Relaxed point defects in BaGe3O7 (P21)

Each is one defect in a periodic cell, named by the atoms that it adds and removes. Nearby atoms may have rearranged, and its site needn't be the most stable one. Unless it was free, the lattice is the bulk crystal's, which may come from another functional.

One interstitial H atom (Ba8Ge24HO56, charge +1), loosely relaxed in r2SCAN:
89
Lattice="-4.2345 0 -10.243 7.3063 -9.5688 0.1071 -7.3063 -9.5688 -0.1071" pbc="T T T"
O -4.91 -14.334 -10.181
Ge -5.155 -17.399 -9.979
Ge -5.146 -12.593 -9.996
O 2.416 -9.568 -10.024
O -4.847 -9.535 -10.045
Ge -5.172 -3.055 -9.956
Ge -5.173 -7.799 -9.937
O -9.278 -9.651 -9.617
O -1.886 -9.697 -9.595
O -1.934 -4.915 -9.596
O -2.099 -14.463 -9.344
O -5.433 -12.209 -8.296
O -5.584 -7.319 -8.286
O 1.743 -12.348 -8.153
O -8.428 -11.986 -8.162
O 1.865 -7.415 -8.18
Ge -8.803 -10.248 -8.016
O -1.179 -7.167 -7.983
Ge -1.513 -10.111 -7.915
Ge -1.52 -5.406 -7.937
O -1.292 -11.9 -7.84
O -1.394 -16.746 -7.708
Ge -1.746 -14.987 -7.694
O -7.222 -9.522 -7.608
O 0.122 -9.535 -7.493
O 0.117 -4.809 -7.52
Ge -6.947 -12.618 -7.419
Ge -7.062 -7.757 -7.351
O -0.132 -14.353 -7.29
Ge 0.342 -7.762 -7.287
Ge 0.225 -12.594 -7.224
O -2.616 -9.724 -6.636
O -2.572 -5.093 -6.598
O -2.562 -0.469 -6.557
O -2.842 -14.653 -6.375
Ba -3.873 -11.967 -5.893
O -6.613 -12.246 -5.771
Ba 3.478 -7.845 -5.766
Ba -3.936 -7.451 -5.798
Ba -3.923 -2.796 -5.81
O -6.652 -7.433 -5.715
O 0.658 -12.216 -5.605
O 0.714 -7.428 -5.639
H -3.976 -14.688 -5.311
O -4.759 -14.604 -4.643
Ba -7.592 -9.951 -4.558
O -4.85 -9.805 -4.601
O -4.84 -5.066 -4.578
O 2.455 -9.912 -4.508
Ba -0.385 -5.132 -4.472
Ba -0.27 -14.685 -4.353
Ba -0.286 -9.872 -4.441
O -1.583 -17.104 -3.733
O -1.559 -12.196 -3.718
O -1.598 -7.478 -3.698
O -1.575 -2.725 -3.696
Ge -4.515 -10.19 -2.954
Ge 2.794 -10.248 -2.852
Ge -4.48 -5.418 -2.931
O -4.275 -11.965 -2.808
Ge 2.903 -5.438 -2.836
O -4.29 -7.186 -2.736
O 3.064 -7.193 -2.715
O 3.026 -12.004 -2.642
O -2.874 -14.326 -2.42
Ge -2.627 -12.528 -2.407
Ge -2.656 -7.814 -2.371
Ge -2.636 -3.033 -2.367
O -2.975 -9.582 -2.313
Ge 4.683 -7.858 -2.287
O -2.931 -4.804 -2.313
O 4.338 -9.612 -2.241
O -6.038 -9.87 -2.066
O 1.352 -5.056 -2.057
O 1.287 -9.799 -1.985
O 1.345 -14.562 -1.909
O -2.275 -12.084 -0.729
O -2.272 -7.32 -0.715
O 5.058 -12.062 -0.616
O 5.042 -7.323 -0.636
Ge -6.366 -10.224 -0.368
Ge 0.963 -5.434 -0.353
Ge 0.928 -14.999 -0.254
Ge 0.955 -10.188 -0.293
O 0.66 -16.741 -0.172
O 0.668 -11.928 -0.175
O 0.655 -7.159 -0.134
O -0.635 -4.77 -0.026
O 0.671 -2.383 -0.013

One interstitial H atom (Ba8Ge24HO56, charge -1), loosely relaxed in r2SCAN:
89
Lattice="-4.2345 0 -10.243 7.3063 -9.5688 0.1071 -7.3063 -9.5688 -0.1071" pbc="T T T"
O -4.908 -14.341 -10.111
O -4.858 -9.525 -10.116
O -4.961 -4.745 -10.149
Ge -5.024 -17.658 -10.012
Ge -5.173 -12.603 -9.953
Ge -5.172 -7.792 -9.959
Ge -5.184 -2.97 -10.01
O -1.933 -9.697 -9.561
O -2.015 -14.457 -9.531
O -1.99 -4.882 -9.523
O -10.25 -9.688 -8.845
O -5.561 -12.169 -8.286
O -5.532 -7.412 -8.273
O 1.815 -12.167 -8.197
O 1.923 -7.634 -8.217
O -1.146 -7.184 -8.023
O -8.587 -7.146 -8.032
Ge -1.568 -14.946 -7.886
O -1.249 -11.965 -7.923
O -8.655 -11.926 -7.924
Ge -1.559 -10.197 -7.899
Ge -1.547 -5.442 -7.898
O -7.321 -9.551 -7.839
Ge -9.004 -10.164 -7.709
O 0.076 -14.335 -7.525
O 0.07 -9.6 -7.481
O 0.05 -4.738 -7.504
Ge -7.073 -12.538 -7.377
Ge -7.066 -7.835 -7.423
Ge 0.37 -7.835 -7.352
Ge 0.309 -12.571 -7.307
O -2.646 -9.861 -6.6
O -2.628 -5.174 -6.572
O -2.603 -14.628 -6.536
O -2.314 -0.32 -6.003
Ba -3.845 -17.125 -5.811
Ba -3.934 -12.288 -5.806
O -6.709 -7.53 -5.767
Ba -3.962 -7.544 -5.823
Ba -3.887 -2.776 -5.781
O -6.667 -12.217 -5.735
O 0.67 -12.243 -5.656
O 0.695 -7.432 -5.71
O -4.827 -9.862 -4.674
O -4.815 -14.667 -4.596
O -4.899 -5.08 -4.617
Ba -0.349 -14.709 -4.474
Ba -0.341 -9.903 -4.479
O 2.363 -9.831 -4.538
Ba -0.255 -5.129 -4.473
Ba -7.619 -9.932 -4.314
O -1.546 -12.31 -3.703
O -1.592 -17.012 -3.64
O -1.474 -7.422 -3.65
O -1.591 -2.814 -3.634
Ge -4.477 -10.169 -3.009
Ge -4.559 -5.458 -2.97
Ge 2.774 -10.198 -2.909
O -4.244 -11.951 -2.849
O -4.246 -7.218 -2.847
Ge 2.811 -5.43 -2.83
O 2.998 -11.969 -2.731
O 3.027 -7.187 -2.574
O -2.869 -9.573 -2.483
Ge -2.642 -12.586 -2.394
Ge -2.608 -7.799 -2.405
O -2.978 -14.347 -2.279
O 4.315 -9.588 -2.275
O -3.071 -4.817 -2.258
Ge -2.713 -3.06 -2.344
Ge 4.665 -7.82 -2.211
O -5.925 -9.745 -2.086
O 1.225 -14.68 -1.977
O 1.267 -9.836 -1.991
O 1.275 -5.028 -1.986
O -2.235 -12.055 -0.75
O -2.32 -7.366 -0.706
O 4.917 -12.112 -0.574
O 5.133 -7.427 -0.555
Ge 0.893 -15.052 -0.274
H -4.523 -10.695 -0.3
Ge -6.04 -10.365 -0.333
Ge 0.944 -10.209 -0.299
Ge 0.888 -5.342 -0.291
O 0.649 -2.505 -0.286
O 6.787 -9.736 -0.154
O 0.721 -16.785 -0.106
O 0.656 -11.939 -0.086
O 0.629 -7.096 -0.121

One interstitial H atom (Ba16Ge48HO112, atomic moments summing to 0.6 μB), relaxed in r2SCAN:
177
Lattice="-14.6126 0 -0.2142 -4.2345 9.5688 -10.243 -4.2345 -9.5688 -10.243" pbc="T T T"
O -16.446 0.007 -20.451
O -9.121 0.011 -20.366
O -20.812 -0.123 -19.987
O -13.512 -0.13 -19.879
Ge -20.402 -0.629 -18.336
Ge -13.094 -0.634 -18.229
O -18.781 0.015 -17.941
O -11.462 -0.009 -17.851
Ge -18.571 1.781 -17.712
Ge -11.246 1.756 -17.632
O -21.465 -0.331 -17.005
O -14.147 -0.313 -16.895
Ba -15.437 -2.737 -16.153
Ba -15.444 2.052 -16.153
O -18.207 -2.673 -16.086
O -18.194 2.114 -16.068
O -10.905 -2.681 -15.978
Ba -8.14 -2.74 -16.042
Ba -8.146 1.989 -16.015
O -10.897 2.101 -15.982
O -16.408 -5.072 -14.986
O -16.41 -0.28 -14.968
O -16.407 4.513 -14.966
Ba -19.18 -5.131 -14.91
O -9.11 -5.069 -14.859
Ba -19.174 -0.346 -14.9
Ba -19.166 4.452 -14.894
O -9.101 4.505 -14.874
Ba -11.879 -5.131 -14.8
Ba -11.878 -0.346 -14.795
O -9.109 -0.291 -14.849
Ba -11.875 4.443 -14.805
O -13.163 -2.699 -14.05
O -13.163 2.089 -14.044
O -5.86 -2.705 -13.936
O -5.87 2.08 -13.943
Ge -16.067 -5.412 -13.334
Ge -16.063 -0.628 -13.32
Ge -16.063 4.158 -13.318
Ge -8.768 -5.417 -13.209
Ge -8.765 -0.636 -13.198
Ge -8.759 4.162 -13.223
O -15.852 -2.393 -13.1
O -15.853 2.393 -13.097
O -8.547 -2.398 -12.975
O -8.55 2.397 -12.993
O -14.534 -4.788 -12.684
Ge -14.22 -3.021 -12.72
O -14.536 0 -12.661
Ge -14.221 1.767 -12.715
O -14.535 4.782 -12.658
Ge -14.22 6.548 -12.714
O -7.237 -4.792 -12.556
Ge -6.913 -3.027 -12.603
Ge -6.921 1.765 -12.606
O -7.235 4.791 -12.558
Ge -6.92 6.558 -12.6
O -17.589 -5.034 -12.454
O -7.24 0 -12.543
O -17.582 -0.246 -12.435
O -17.584 4.541 -12.436
O -10.291 -5.043 -12.329
O -10.289 -0.253 -12.324
O -10.281 4.54 -12.339
O -13.83 -7.309 -11.062
O -13.809 -2.518 -11.069
O -13.812 2.266 -11.061
O -13.81 7.051 -11.061
O -6.504 -7.298 -10.951
O -6.495 -2.533 -10.95
O -6.502 2.268 -10.956
O -6.515 7.046 -10.942
Ge -17.884 -5.437 -10.755
Ge -17.914 4.137 -10.75
Ge -17.906 -0.641 -10.746
Ge -10.604 4.134 -10.651
Ge -17.913 8.923 -10.748
O -18.187 -7.174 -10.614
Ge -10.617 -5.444 -10.641
O -18.175 -2.379 -10.569
Ge -10.615 -0.653 -10.635
O -18.19 2.399 -10.586
O -18.192 7.185 -10.583
Ge -10.623 8.927 -10.629
O -10.902 -7.179 -10.465
O -10.89 -2.39 -10.467
O -10.885 2.397 -10.484
O -10.888 7.187 -10.475
O -12.205 -4.786 -10.238
O -12.2 0.007 -10.221
O -12.192 4.788 -10.234
Ge -12.496 -7.823 -10.054
O -4.857 -4.775 -10.129
Ge -12.48 -3.049 -10.063
O -4.887 0.005 -10.127
Ge -12.473 1.746 -10.062
O -4.889 4.791 -10.124
Ge -12.473 6.525 -10.062
Ge -5.159 -7.818 -9.956
Ge -5.15 -3.043 -9.952
Ge -5.165 1.742 -9.957
Ge -5.167 6.529 -9.953
O -16.466 -4.939 -9.841
O -16.576 -0.106 -9.743
O -16.575 4.656 -9.75
O -9.277 -4.923 -9.642
O -9.274 -0.128 -9.641
O -9.266 4.652 -9.649
O -12.83 -7.404 -8.374
O -12.808 -2.657 -8.375
O -12.797 2.151 -8.375
O -12.795 6.925 -8.374
O -5.492 -7.439 -8.267
O -5.483 -2.645 -8.265
O -5.489 2.142 -8.269
O -5.49 6.924 -8.264
O -15.847 -2.39 -8.171
O -15.839 7.176 -8.156
O -15.896 -7.178 -8.074
Ge -16.207 -5.411 -8.137
O -8.536 -2.397 -8.059
Ge -16.161 -0.627 -8.097
O -15.846 2.391 -8.148
Ge -16.166 4.156 -8.097
O -8.545 -7.184 -8.034
Ge -8.86 -5.417 -7.989
Ge -8.855 -0.632 -7.992
O -8.538 2.386 -8.047
Ge -8.857 4.152 -7.996
O -8.543 7.168 -8.042
H -3.508 -5.574 -7.767
O -14.558 -4.804 -7.742
O -14.53 0 -7.713
O -14.534 4.784 -7.715
O -7.228 -4.789 -7.608
O -7.223 -0.004 -7.611
O -7.225 4.779 -7.61
Ge -14.335 -3.047 -7.502
Ge -14.317 1.765 -7.492
Ge -14.316 6.548 -7.492
Ge -7.011 -3.024 -7.396
Ge -7.01 1.761 -7.387
Ge -7.013 6.543 -7.385
O -17.217 -0.307 -6.763
O -17.226 4.474 -6.768
O -9.916 -5.09 -6.659
O -17.113 -4.964 -6.68
O -9.909 -0.316 -6.657
O -9.915 4.47 -6.666
O -13.989 -2.689 -5.854
Ba -11.218 -2.732 -5.913
Ba -11.208 2.045 -5.911
Ba -3.935 -2.654 -5.761
O -13.972 2.11 -5.842
Ba -3.902 2.056 -5.796
O -6.678 -2.666 -5.746
O -6.667 2.11 -5.738
Ba -14.944 -0.344 -4.668
O -12.185 -0.289 -4.73
Ba -7.65 -0.34 -4.556
O -4.879 -0.266 -4.602
O -8.924 -2.702 -3.797
O -8.926 2.082 -3.798
O -1.62 -2.686 -3.679
O -1.631 2.079 -3.698
Ge -11.837 -0.633 -3.08
O -11.618 -2.397 -2.855
Ge -4.538 -0.613 -2.95
O -11.623 2.391 -2.867
O -4.317 -2.38 -2.743
O -4.316 2.388 -2.746
Ge -9.994 1.765 -2.475
O -10.308 -0.002 -2.427
Ge -2.681 1.769 -2.358
O -3.007 0.004 -2.293
O -13.353 -0.249 -2.194
O -6.063 -0.237 -2.075
